Relaxed structures from a DFT study of the perfect 60° dislocation in BN (F-43m)

They can include metastable forms and reference structures, such as a clean host or a free molecule. Learned potentials proposed many of the starting structures, and made any amorphous part.

A clean dipole's atoms and cell (144 B and 144 N atoms), relaxed in r2SCAN:
288
Lattice="12.1775 -12.6043 -0.534 14.5046 12.6043 0.5436 0 0 5.1053" pbc="T T T"
N 11.53 -0.285 0.031
N 15.925 -0.234 0.042
N 13.19 -10.778 0.148
B 11.733 -1.869 0.124
B 16.174 -1.823 0.148
B 8.578 0.106 0.086
B 14.752 -10.262 0.164
B 10.319 -10.238 0.183
N 10.423 -8.675 0.22
N 14.852 -8.683 0.206
B 11.904 -8.155 0.207
B 16.385 -8.179 0.248
N 11.934 -6.586 0.221
B 13.407 -6.059 0.216
N 13.371 -4.482 0.202
B 10.424 -3.999 0.212
B 14.835 -3.949 0.202
N 10.332 -2.423 0.167
N 14.725 -2.367 0.154
N 7.561 -6.586 0.313
N 16.405 -6.576 0.26
B 9.022 -6.092 0.262
B 17.913 -6.037 0.31
N 9.003 -4.563 0.251
N 17.893 -4.417 0.289
B 19.413 -3.823 0.339
N 19.344 -2.182 0.304
B 7.51 -2.094 0.295
N 4.633 -4.532 0.435
B 6.092 -4.072 0.389
N 6.102 -2.585 0.419
B 3.374 -1.884 0.525
B 21.22 -1.685 0.529
N 7.483 -0.68 0.579
N 3.622 -0.328 0.618
N 25.917 -0.273 0.637
N 21.523 -0.153 0.635
B 5.292 0.12 0.563
B 0.784 0.26 0.63
B 23.083 0.313 0.662
N 5.61 1.707 0.747
N 23.339 1.871 0.743
B 22.057 4.504 0.839
B 7.312 2.218 0.942
B 20.591 2.559 0.865
N 7.262 3.844 0.941
N 20.592 4.055 0.885
N 19.177 2.046 0.993
B 8.783 4.426 0.996
B 17.681 4.539 1.018
N 8.763 6.047 0.973
N 17.667 6.063 1.009
B 10.277 6.58 1.024
B 19.13 6.561 0.962
N 10.304 8.175 1.032
B 11.947 2.373 1.145
B 16.325 2.426 1.125
N 11.841 3.948 1.09
N 16.252 3.983 1.072
B 13.307 4.48 1.089
N 13.277 6.049 1.069
B 14.754 6.576 1.062
N 14.789 8.137 1.071
B 11.847 8.676 1.072
B 16.276 8.658 1.056
N 11.968 10.247 1.11
N 16.38 10.216 1.09
B 13.532 10.771 1.124
N 10.504 1.825 1.154
N 14.928 1.865 1.173
N 13.725 -0.264 1.311
N 18.122 -0.14 1.328
B 10.793 0.242 1.3
B 15.128 0.285 1.277
N 10.992 -10.771 1.44
B 12.51 -10.248 1.438
N 12.505 -2.388 1.422
B 13.93 -1.849 1.398
N 9.452 -0.32 1.375
B 19.327 0.635 1.386
N 12.618 -8.677 1.474
B 14.126 -8.158 1.483
B 9.721 -8.144 1.513
N 9.745 -6.598 1.528
N 14.152 -6.577 1.497
B 11.2 -6.07 1.502
B 15.647 -6.051 1.518
N 11.168 -4.503 1.49
N 15.613 -4.462 1.501
B 12.61 -3.966 1.467
B 17.102 -3.908 1.526
N 8.263 -2.629 1.524
N 16.996 -2.319 1.477
B 9.605 -1.945 1.453
B 18.504 -1.735 1.498
N 18.676 -6.578 1.623
B 6.828 -6.085 1.618
N 6.825 -4.586 1.63
B 8.286 -4.106 1.557
N 20.187 -4.371 1.664
B 3.934 -3.996 1.74
B 5.444 -2.045 1.74
B 21.739 -3.884 1.759
N 4.002 -2.456 1.776
N 21.844 -2.294 1.808
B 23.488 -1.799 1.859
N 5.755 -0.506 1.918
N 1.422 -0.283 1.889
N 23.721 -0.247 1.921
B 2.978 0.232 1.89
B 25.274 0.272 1.929
B 20.92 0.493 1.949
N 7.252 -0.623 2.005
N 3.259 1.803 1.964
B 4.888 2.274 2.02
N 21.247 2.008 2.089
B 22.689 2.433 2.051
N 4.952 3.883 2.071
N 22.762 3.975 2.087
B 6.488 4.388 2.165
B 19.868 4.551 2.198
N 19.859 6.054 2.209
B 8 6.589 2.212
N 8.172 1.721 2.347
B 18.439 2.532 2.316
N 9.57 3.911 2.316
N 18.416 4.041 2.274
B 11.065 4.464 2.341
N 11.032 6.048 2.32
N 15.484 6.053 2.333
B 12.534 6.572 2.34
B 16.944 6.58 2.303
N 12.567 8.144 2.348
N 16.971 8.122 2.315
N 17.079 1.918 2.407
B 9.68 2.328 2.371
B 14.161 2.387 2.431
N 14.064 3.958 2.376
B 15.507 4.498 2.351
B 14.082 8.666 2.356
N 14.197 10.23 2.388
B 15.721 10.76 2.384
B 8.512 0.187 2.5
N 12.736 1.846 2.457
N 11.55 -0.285 2.606
N 15.925 -0.235 2.594
B 12.947 0.261 2.564
B 17.293 0.354 2.557
N 13.192 -10.779 2.702
B 14.754 -10.264 2.717
B 10.318 -10.238 2.735
N 10.342 -2.43 2.734
N 14.724 -2.367 2.706
B 7.49 -2.102 2.73
B 11.741 -1.871 2.686
B 16.173 -1.823 2.7
N 10.423 -8.675 2.771
N 14.853 -8.684 2.76
B 11.904 -8.155 2.759
B 16.385 -8.181 2.801
N 11.933 -6.585 2.772
N 16.405 -6.577 2.813
B 9.023 -6.094 2.827
B 13.407 -6.059 2.768
N 9.006 -4.57 2.825
N 13.371 -4.482 2.754
N 17.893 -4.417 2.841
B 10.428 -4.002 2.775
B 14.835 -3.949 2.754
N 7.561 -6.586 2.868
B 17.913 -6.037 2.862
B 6.098 -4.077 2.939
B 19.413 -3.823 2.892
N 6.112 -2.584 2.949
N 19.344 -2.182 2.856
N 4.636 -4.53 2.987
B 3.366 -1.884 3.086
B 21.22 -1.684 3.082
N 3.586 -0.322 3.135
N 25.92 -0.273 3.192
N 21.523 -0.153 3.188
B 5.18 0.131 3.211
B 0.789 0.26 3.185
B 23.083 0.313 3.214
N 5.579 1.716 3.301
N 23.339 1.871 3.295
B 20.591 2.559 3.418
N 20.592 4.054 3.438
B 22.057 4.504 3.393
N 19.177 2.046 3.546
B 7.327 2.205 3.521
N 7.263 3.84 3.495
N 8.762 6.047 3.526
B 19.131 6.562 3.514
N 11.837 3.942 3.643
N 16.252 3.983 3.625
B 8.783 4.426 3.551
B 13.305 4.477 3.642
B 17.682 4.54 3.57
N 13.275 6.047 3.621
N 17.668 6.064 3.561
B 10.277 6.58 3.577
B 14.754 6.575 3.615
N 14.788 8.136 3.623
N 10.304 8.175 3.584
B 11.847 8.676 3.624
B 16.275 8.658 3.61
N 16.377 10.216 3.641
N 10.486 1.81 3.703
N 14.931 1.866 3.726
B 11.943 2.363 3.699
B 16.326 2.426 3.678
N 11.968 10.247 3.662
B 13.533 10.771 3.677
B 10.709 0.231 3.824
B 15.133 0.285 3.832
N 9.276 -0.348 3.874
N 13.735 -0.263 3.866
N 18.121 -0.14 3.88
B 19.327 0.635 3.939
N 10.992 -10.77 3.993
B 12.509 -10.247 3.99
N 12.618 -8.676 4.026
B 14.126 -8.157 4.036
N 14.152 -6.577 4.049
N 11.173 -4.507 4.045
B 12.614 -3.968 4.021
N 12.51 -2.389 3.976
N 16.995 -2.319 4.029
B 9.56 -1.919 3.988
B 13.934 -1.85 3.952
B 9.722 -8.148 4.067
N 9.749 -6.606 4.082
B 11.203 -6.073 4.056
B 15.647 -6.051 4.07
N 15.612 -4.462 4.054
B 8.258 -4.054 4.101
B 17.102 -3.908 4.078
N 8.194 -2.499 4.054
B 18.503 -1.735 4.051
N 18.676 -6.578 4.175
B 6.83 -6.079 4.171
N 6.822 -4.573 4.183
N 20.187 -4.371 4.217
B 3.935 -3.987 4.292
B 21.739 -3.884 4.311
N 4.005 -2.46 4.324
B 5.474 -1.967 4.296
N 21.844 -2.294 4.361
B 23.488 -1.799 4.411
N 5.654 -0.513 4.37
N 1.433 -0.284 4.448
N 23.72 -0.246 4.473
B 3.001 0.229 4.454
B 25.273 0.272 4.482
B 20.92 0.492 4.502
N 3.264 1.799 4.521
N 21.247 2.007 4.642
B 4.891 2.279 4.572
B 22.689 2.432 4.604
N 4.952 3.885 4.627
N 22.762 3.973 4.64
B 6.488 4.391 4.717
N 18.416 4.041 4.826
B 19.869 4.552 4.75
N 19.861 6.057 4.762
B 8 6.589 4.765
N 8.167 1.715 4.901
B 9.666 2.32 4.924
B 18.44 2.533 4.869
N 9.569 3.91 4.868
N 14.064 3.958 4.929
B 11.064 4.463 4.894
B 15.507 4.498 4.903
N 11.032 6.048 4.872
N 15.483 6.053 4.885
B 12.533 6.572 4.892
B 16.944 6.581 4.855
N 12.567 8.144 4.901
N 16.971 8.121 4.867
B 14.082 8.666 4.909
N 14.198 10.23 4.941
B 15.723 10.759 4.938
N 12.734 1.845 5.006
N 17.08 1.918 4.96
B 14.16 2.386 4.983
B 12.937 0.261 5.1
B 17.293 0.354 5.111

A clean dipole's atoms and cell (144 B and 144 N atoms), relaxed in r2SCAN:
288
Lattice="12.1518 -12.6012 -0.5839 14.4686 12.6012 0.4375 0 0 5.1053" pbc="T T T"
N 15.873 -0.232 -0.072
B 11.686 -1.865 0.019
B 16.127 -1.818 0.039
N 7.186 -0.609 -0.039
N 13.177 -10.768 0.121
B 14.728 -10.252 0.134
B 13.376 -6.051 0.15
N 13.338 -4.478 0.121
B 10.393 -3.987 0.146
B 14.796 -3.943 0.11
N 10.298 -2.424 0.078
N 14.682 -2.364 0.051
B 10.301 -10.227 0.157
N 10.402 -8.666 0.187
N 14.825 -8.678 0.157
B 16.353 -8.173 0.182
B 11.879 -8.145 0.166
N 11.907 -6.579 0.167
N 16.371 -6.573 0.179
B 8.998 -6.079 0.232
B 17.875 -6.028 0.21
N 8.976 -4.554 0.216
N 17.853 -4.409 0.184
B 19.369 -3.815 0.225
N 19.303 -2.172 0.19
B 7.454 -2.043 0.22
N 7.541 -6.583 0.297
N 4.619 -4.534 0.444
B 6.083 -4.086 0.39
N 6.083 -2.602 0.432
B 21.167 -1.679 0.405
N 25.881 -0.264 0.511
N 21.477 -0.148 0.512
B 23.036 0.319 0.536
B 3.377 -1.881 0.566
N 23.289 1.876 0.616
N 3.666 -0.314 0.67
B 5.274 0.141 0.708
B 0.812 0.27 0.664
B 20.539 2.56 0.747
B 22.003 4.506 0.716
N 5.593 1.708 0.761
N 20.539 4.054 0.769
N 19.126 2.046 0.877
B 7.304 2.218 0.878
N 7.24 3.853 0.868
B 8.756 4.432 0.912
B 17.63 4.536 0.911
N 8.739 6.056 0.895
N 17.618 6.061 0.907
B 10.249 6.585 0.941
B 19.079 6.555 0.856
N 10.436 1.818 1.024
B 11.89 2.363 1.031
B 16.272 2.425 1.015
N 11.795 3.945 0.989
N 16.201 3.982 0.966
B 13.26 4.477 0.989
N 13.237 6.05 0.975
B 14.712 6.575 0.968
N 14.754 8.14 0.982
N 10.28 8.181 0.952
B 11.819 8.681 0.989
B 16.237 8.658 0.969
N 16.353 10.223 1.011
N 11.947 10.253 1.03
B 13.509 10.777 1.044
N 9.278 -0.344 1.139
B 10.659 0.226 1.119
N 14.876 1.866 1.062
N 13.673 -0.262 1.191
N 18.071 -0.136 1.215
B 15.073 0.286 1.162
N 12.466 -2.386 1.321
B 9.529 -1.915 1.336
B 13.884 -1.845 1.291
B 19.277 0.637 1.271
N 10.978 -10.761 1.415
B 12.489 -10.236 1.408
N 12.595 -8.669 1.433
B 14.097 -8.148 1.433
N 14.122 -6.573 1.431
B 11.174 -6.06 1.449
B 15.613 -6.045 1.438
N 11.14 -4.5 1.422
N 15.577 -4.458 1.41
B 12.575 -3.959 1.385
B 17.061 -3.901 1.424
N 16.953 -2.314 1.369
B 18.458 -1.728 1.386
B 9.699 -8.134 1.483
N 9.722 -6.593 1.49
N 18.634 -6.568 1.515
N 20.142 -4.361 1.546
B 8.247 -4.054 1.511
N 8.191 -2.547 1.466
B 6.813 -6.081 1.606
N 6.804 -4.581 1.622
B 21.691 -3.875 1.633
N 21.797 -2.286 1.683
B 23.438 -1.792 1.731
B 3.926 -3.997 1.755
N 4.003 -2.449 1.805
B 5.453 -2.04 1.775
N 23.678 -0.239 1.794
B 25.23 0.281 1.801
B 20.873 0.496 1.827
N 1.464 -0.273 1.929
B 22.637 2.437 1.926
N 5.809 -0.516 2
B 3.026 0.244 1.951
N 3.27 1.806 1.991
N 21.197 2.01 1.968
B 4.884 2.283 2.031
N 22.708 3.976 1.961
N 4.945 3.882 2.055
B 6.478 4.397 2.111
B 19.816 4.549 2.084
N 19.807 6.053 2.099
B 7.98 6.596 2.143
N 8.113 1.733 2.208
B 18.387 2.531 2.203
N 9.534 3.916 2.22
N 18.364 4.04 2.164
B 11.025 4.464 2.246
B 15.458 4.495 2.248
N 11.001 6.053 2.232
N 15.439 6.054 2.235
B 12.498 6.574 2.25
B 16.897 6.577 2.204
N 16.929 8.123 2.223
B 8.397 0.144 2.313
N 12.68 1.846 2.338
N 17.027 1.919 2.296
B 9.625 2.32 2.252
B 14.106 2.384 2.32
N 14.016 3.958 2.273
N 12.539 8.149 2.263
B 14.049 8.669 2.271
N 14.175 10.237 2.308
B 15.697 10.765 2.308
N 11.473 -0.284 2.449
B 12.875 0.261 2.427
B 17.24 0.357 2.445
N 7.186 -0.609 2.514
N 15.873 -0.232 2.481
N 10.298 -2.424 2.63
N 14.682 -2.364 2.604
B 11.686 -1.865 2.571
B 16.127 -1.818 2.592
N 13.177 -10.768 2.674
B 14.728 -10.252 2.687
B 10.301 -10.227 2.71
N 10.402 -8.666 2.74
N 14.825 -8.678 2.71
B 16.353 -8.173 2.734
B 11.879 -8.145 2.718
N 11.907 -6.579 2.72
N 16.371 -6.573 2.732
B 13.376 -6.051 2.702
N 13.338 -4.478 2.674
N 17.853 -4.409 2.737
B 10.393 -3.987 2.699
B 14.796 -3.943 2.663
N 19.303 -2.172 2.743
N 7.541 -6.583 2.849
B 8.998 -6.079 2.785
B 17.875 -6.028 2.763
N 8.976 -4.554 2.768
B 19.369 -3.815 2.778
B 7.454 -2.043 2.773
B 6.083 -4.086 2.943
N 4.619 -4.534 2.996
N 6.083 -2.602 2.984
B 21.167 -1.679 2.958
B 3.377 -1.881 3.118
N 25.881 -0.264 3.064
N 21.477 -0.148 3.065
B 23.036 0.319 3.089
N 3.666 -0.314 3.223
B 0.812 0.27 3.217
N 23.289 1.876 3.169
B 5.274 0.141 3.261
N 5.593 1.708 3.314
B 20.539 2.56 3.299
N 20.539 4.054 3.321
B 22.003 4.506 3.268
N 19.126 2.046 3.43
B 7.304 2.218 3.43
N 7.24 3.853 3.421
N 8.739 6.056 3.448
B 19.079 6.555 3.409
N 11.795 3.945 3.542
N 16.201 3.982 3.519
B 8.756 4.432 3.465
B 13.26 4.477 3.542
B 17.63 4.536 3.463
N 13.237 6.05 3.528
N 17.618 6.061 3.459
B 10.249 6.585 3.493
B 14.712 6.575 3.521
N 14.754 8.14 3.535
N 10.28 8.181 3.505
B 11.819 8.681 3.542
B 16.237 8.658 3.522
N 10.436 1.818 3.577
N 14.876 1.866 3.614
B 11.89 2.363 3.584
B 16.272 2.425 3.567
N 16.353 10.223 3.564
N 11.947 10.253 3.583
B 13.509 10.777 3.597
N 9.278 -0.344 3.691
N 13.673 -0.262 3.744
B 10.659 0.226 3.672
B 15.073 0.286 3.715
B 13.884 -1.845 3.844
N 18.071 -0.136 3.768
B 19.277 0.637 3.824
B 12.575 -3.959 3.938
N 12.466 -2.386 3.874
N 16.953 -2.314 3.922
B 9.529 -1.915 3.889
B 18.458 -1.728 3.939
N 10.978 -10.761 3.967
B 12.489 -10.236 3.961
N 12.595 -8.669 3.985
B 9.699 -8.134 4.036
B 14.097 -8.148 3.985
N 9.722 -6.593 4.043
N 14.122 -6.573 3.984
B 11.174 -6.06 4.002
B 15.613 -6.045 3.991
N 11.14 -4.5 3.975
N 15.577 -4.458 3.963
B 17.061 -3.901 3.977
N 8.191 -2.547 4.019
N 18.634 -6.568 4.068
N 20.142 -4.361 4.098
B 8.247 -4.054 4.064
B 6.813 -6.081 4.159
N 6.804 -4.581 4.175
B 21.691 -3.875 4.186
N 21.797 -2.286 4.236
B 3.926 -3.997 4.308
B 5.453 -2.04 4.328
B 23.438 -1.792 4.283
N 23.678 -0.239 4.347
N 4.003 -2.449 4.358
B 25.23 0.281 4.354
B 20.873 0.495 4.379
N 1.464 -0.273 4.482
B 3.026 0.244 4.504
N 3.27 1.806 4.543
N 21.197 2.01 4.521
B 22.637 2.437 4.478
N 22.708 3.976 4.513
N 5.809 -0.516 4.552
B 4.884 2.283 4.583
N 4.945 3.882 4.608
B 19.816 4.549 4.637
N 18.364 4.04 4.716
B 6.478 4.397 4.663
N 19.807 6.053 4.652
B 7.98 6.596 4.695
N 8.113 1.733 4.761
N 17.027 1.919 4.848
B 9.625 2.32 4.805
B 18.387 2.531 4.756
N 9.534 3.916 4.773
N 14.016 3.958 4.826
B 11.025 4.464 4.798
B 15.458 4.495 4.8
N 11.001 6.053 4.784
N 15.439 6.054 4.788
B 12.498 6.574 4.803
B 16.897 6.577 4.757
N 12.539 8.149 4.816
N 16.929 8.123 4.776
B 14.049 8.669 4.823
B 8.397 0.144 4.866
N 12.68 1.846 4.891
B 14.106 2.384 4.873
N 14.175 10.237 4.86
B 15.697 10.765 4.86
N 11.473 -0.284 5.002
B 12.875 0.261 4.979
B 17.24 0.357 4.997

A clean dipole's atoms and cell (144 B and 144 N atoms, net moment 2 μB), relaxed in r2SCAN:
288
Lattice="12.1992 -12.576 -0.4667 14.6933 12.576 0.6473 0 0 5.1053" pbc="T T T"
B 12.416 -0.794 0.135
B 16.825 -0.703 0.141
N 12.305 -11.786 0.171
N 14.088 -9.712 0.24
B 11.152 -9.142 0.244
B 11.127 -2.911 0.229
N 11.005 -1.336 0.169
N 15.376 -1.291 0.174
B 8.127 -0.888 0.197
N 9.647 -9.653 0.251
B 15.688 -9.239 0.297
N 11.206 -7.59 0.269
N 15.727 -7.639 0.34
B 8.269 -7.065 0.307
B 12.712 -7.078 0.276
N 8.275 -5.53 0.313
N 12.702 -5.514 0.277
B 9.735 -5.006 0.282
B 14.195 -4.99 0.293
N 9.69 -3.452 0.26
N 14.115 -3.418 0.258
B 6.791 -3.003 0.333
B 15.584 -2.86 0.264
N 6.77 -1.457 0.301
B 17.267 -7.14 0.434
N 17.261 -5.504 0.416
B 5.346 -5.031 0.392
N 5.36 -3.514 0.401
B 18.772 -4.924 0.483
N 18.764 -3.279 0.454
N 2.624 -1.386 0.529
B 4.098 -0.894 0.5
N 4.411 0.568 0.602
B 1.673 1.295 0.639
B 20.362 -2.807 0.652
N 25.218 -1.293 0.778
N 20.5 -1.245 0.786
B 22.594 -0.612 0.809
N 22.734 0.876 0.874
B 24.221 1.388 0.859
B 19.942 1.467 0.994
N 20.016 3.002 1.005
B 21.456 3.488 0.966
N 21.495 5.012 0.985
N 18.576 1.019 1.111
N 6.674 2.66 1.105
B 8.214 3.33 1.135
B 17.12 3.489 1.123
N 8.138 4.936 1.08
N 17.096 5.037 1.112
B 9.658 5.499 1.126
B 18.559 5.535 1.069
N 9.649 7.095 1.12
N 18.569 7.062 1.078
B 15.651 7.601 1.145
B 17.199 9.652 1.142
B 15.794 1.36 1.243
N 11.293 2.895 1.218
N 15.691 2.941 1.183
B 12.752 3.427 1.206
N 12.684 5.003 1.173
B 14.163 5.523 1.162
N 14.16 7.09 1.161
B 11.181 7.61 1.159
N 11.245 9.201 1.188
N 15.708 9.154 1.165
B 12.816 9.705 1.201
B 14.581 11.812 1.237
N 10.033 0.765 1.325
N 14.388 0.813 1.3
B 7.05 1.069 1.301
B 11.454 1.313 1.295
N 13.181 -1.32 1.438
B 10.251 -0.819 1.428
B 14.602 -0.773 1.41
B 11.683 -11.233 1.464
N 11.844 -9.678 1.508
B 13.393 -9.172 1.522
B 8.946 -9.119 1.546
B 11.949 -4.995 1.545
N 11.883 -3.43 1.518
B 8.95 -2.946 1.537
B 13.335 -2.896 1.506
N 8.864 -1.382 1.483
N 17.538 -1.214 1.465
N 8.996 -7.582 1.568
N 13.447 -7.603 1.555
B 10.479 -7.069 1.553
B 14.978 -7.099 1.596
N 6.079 -5.534 1.646
N 10.476 -5.518 1.555
N 14.965 -5.513 1.595
B 7.539 -5.028 1.603
B 16.478 -4.97 1.642
N 7.523 -3.492 1.593
N 16.399 -3.375 1.596
B 17.922 -2.731 1.611
B 6.099 -0.981 1.592
B 4.652 -2.993 1.706
N 4.716 -1.481 1.728
N 19.552 -5.473 1.816
B 2.015 -0.81 1.833
B 21.087 -4.95 1.908
N 21.133 -3.342 1.945
N 2.266 0.735 1.897
B 3.961 1.186 1.907
B 22.729 -2.858 2
N 4.208 2.78 2.049
N 22.978 -1.258 2.07
B 24.657 -0.714 2.069
B 20.405 -0.542 2.088
N 24.851 0.825 2.117
N 20.645 0.921 2.214
B 22.071 1.432 2.179
N 22.169 2.955 2.216
B 5.837 3.205 2.25
N 5.841 4.877 2.238
B 19.279 3.505 2.316
N 19.296 5.033 2.322
B 7.355 5.461 2.307
B 20.76 5.52 2.284
B 17.896 1.424 2.408
N 17.845 3.009 2.382
N 10.432 4.987 2.427
N 14.901 5.013 2.435
B 11.93 5.516 2.441
B 16.364 5.537 2.403
N 11.923 7.095 2.439
N 16.368 7.083 2.407
B 13.436 7.606 2.445
B 17.845 7.577 2.376
N 17.884 9.107 2.394
N 16.519 0.863 2.525
N 9.032 2.845 2.462
N 13.508 2.913 2.494
B 10.512 3.409 2.468
B 14.953 3.445 2.461
N 13.502 9.178 2.467
B 15.031 9.692 2.459
N 15.189 11.252 2.495
N 7.839 0.668 2.619
N 12.22 0.792 2.595
B 9.251 1.279 2.568
B 13.639 1.329 2.56
N 12.305 -11.786 2.724
N 11.005 -1.336 2.722
N 15.376 -1.291 2.726
B 12.416 -0.794 2.687
B 16.825 -0.703 2.693
N 9.647 -9.653 2.804
N 14.088 -9.712 2.793
B 15.688 -9.238 2.849
B 11.152 -9.142 2.797
N 11.206 -7.59 2.822
B 12.712 -7.078 2.829
N 12.702 -5.514 2.83
B 9.735 -5.006 2.835
B 14.195 -4.99 2.846
N 9.69 -3.452 2.813
N 14.115 -3.418 2.811
B 11.127 -2.911 2.781
B 15.584 -2.86 2.816
B 8.127 -0.888 2.751
N 15.727 -7.639 2.893
B 8.269 -7.065 2.86
N 8.275 -5.53 2.865
B 5.346 -5.031 2.945
B 6.791 -3.003 2.885
N 6.77 -1.456 2.854
B 17.267 -7.14 2.986
N 17.261 -5.504 2.969
B 18.772 -4.924 3.035
N 5.36 -3.514 2.954
N 18.764 -3.279 3.007
N 2.624 -1.386 3.082
B 4.099 -0.894 3.053
B 20.362 -2.807 3.204
N 4.412 0.568 3.155
B 1.673 1.295 3.192
N 25.218 -1.293 3.331
N 20.5 -1.245 3.339
B 22.594 -0.612 3.362
N 22.734 0.876 3.427
B 24.221 1.388 3.412
B 19.942 1.467 3.546
B 21.456 3.488 3.519
N 21.495 5.012 3.538
N 20.016 3.002 3.558
N 8.138 4.936 3.633
B 18.559 5.535 3.622
N 18.569 7.062 3.631
N 18.576 1.019 3.663
N 6.675 2.661 3.658
N 15.691 2.941 3.736
B 8.214 3.331 3.688
B 17.12 3.489 3.676
N 12.684 5.003 3.726
N 17.096 5.037 3.665
B 9.658 5.499 3.679
B 14.163 5.523 3.715
N 9.649 7.096 3.672
N 14.16 7.09 3.714
B 11.181 7.61 3.711
B 15.651 7.601 3.698
N 11.245 9.201 3.741
N 15.708 9.154 3.718
B 17.199 9.652 3.695
B 11.454 1.313 3.847
B 15.794 1.36 3.796
N 11.293 2.895 3.771
B 12.752 3.427 3.759
B 12.816 9.705 3.754
B 14.581 11.812 3.789
N 10.033 0.765 3.878
N 14.388 0.813 3.853
B 7.054 1.075 3.853
B 11.683 -11.233 4.016
N 8.865 -1.383 4.035
N 13.181 -1.32 3.991
N 17.538 -1.214 4.018
B 10.251 -0.819 3.98
B 14.602 -0.773 3.963
N 11.844 -9.678 4.061
B 13.393 -9.172 4.075
B 8.946 -9.119 4.099
N 8.996 -7.582 4.121
N 13.447 -7.603 4.108
B 10.479 -7.069 4.105
B 14.978 -7.099 4.149
N 10.476 -5.518 4.108
N 14.965 -5.513 4.148
B 11.949 -4.995 4.098
N 7.523 -3.492 4.145
N 11.883 -3.43 4.07
N 16.399 -3.375 4.149
B 8.95 -2.946 4.089
B 13.335 -2.896 4.059
B 6.098 -0.988 4.145
N 6.079 -5.534 4.199
B 7.539 -5.028 4.156
B 16.478 -4.97 4.195
B 17.922 -2.731 4.164
B 4.651 -2.994 4.259
N 4.715 -1.482 4.281
N 19.552 -5.473 4.369
B 2.015 -0.81 4.385
N 2.265 0.735 4.449
B 21.087 -4.95 4.46
N 21.133 -3.342 4.497
B 3.961 1.186 4.459
B 22.729 -2.858 4.553
N 22.978 -1.258 4.623
B 24.657 -0.714 4.621
B 20.405 -0.542 4.641
N 4.208 2.78 4.601
N 24.851 0.825 4.67
B 22.071 1.432 4.731
N 20.645 0.921 4.766
N 22.169 2.955 4.769
B 5.837 3.205 4.803
N 5.841 4.877 4.79
B 20.76 5.52 4.836
N 17.845 3.009 4.934
B 19.279 3.505 4.868
N 19.296 5.033 4.875
B 7.355 5.461 4.859
B 17.845 7.576 4.929
N 17.883 9.107 4.947
B 17.896 1.424 4.961
N 9.032 2.845 5.015
N 13.508 2.913 5.046
B 10.512 3.409 5.021
B 14.953 3.445 5.014
N 10.432 4.987 4.98
N 14.901 5.013 4.988
B 11.93 5.516 4.994
B 16.364 5.537 4.956
N 11.923 7.095 4.991
N 16.368 7.083 4.959
B 13.436 7.606 4.997
N 13.502 9.178 5.02
B 15.031 9.692 5.011
N 15.189 11.252 5.048
N 12.22 0.792 5.148
N 16.519 0.863 5.078
B 9.25 1.279 5.12
B 13.639 1.329 5.113
N 7.838 0.667 5.171
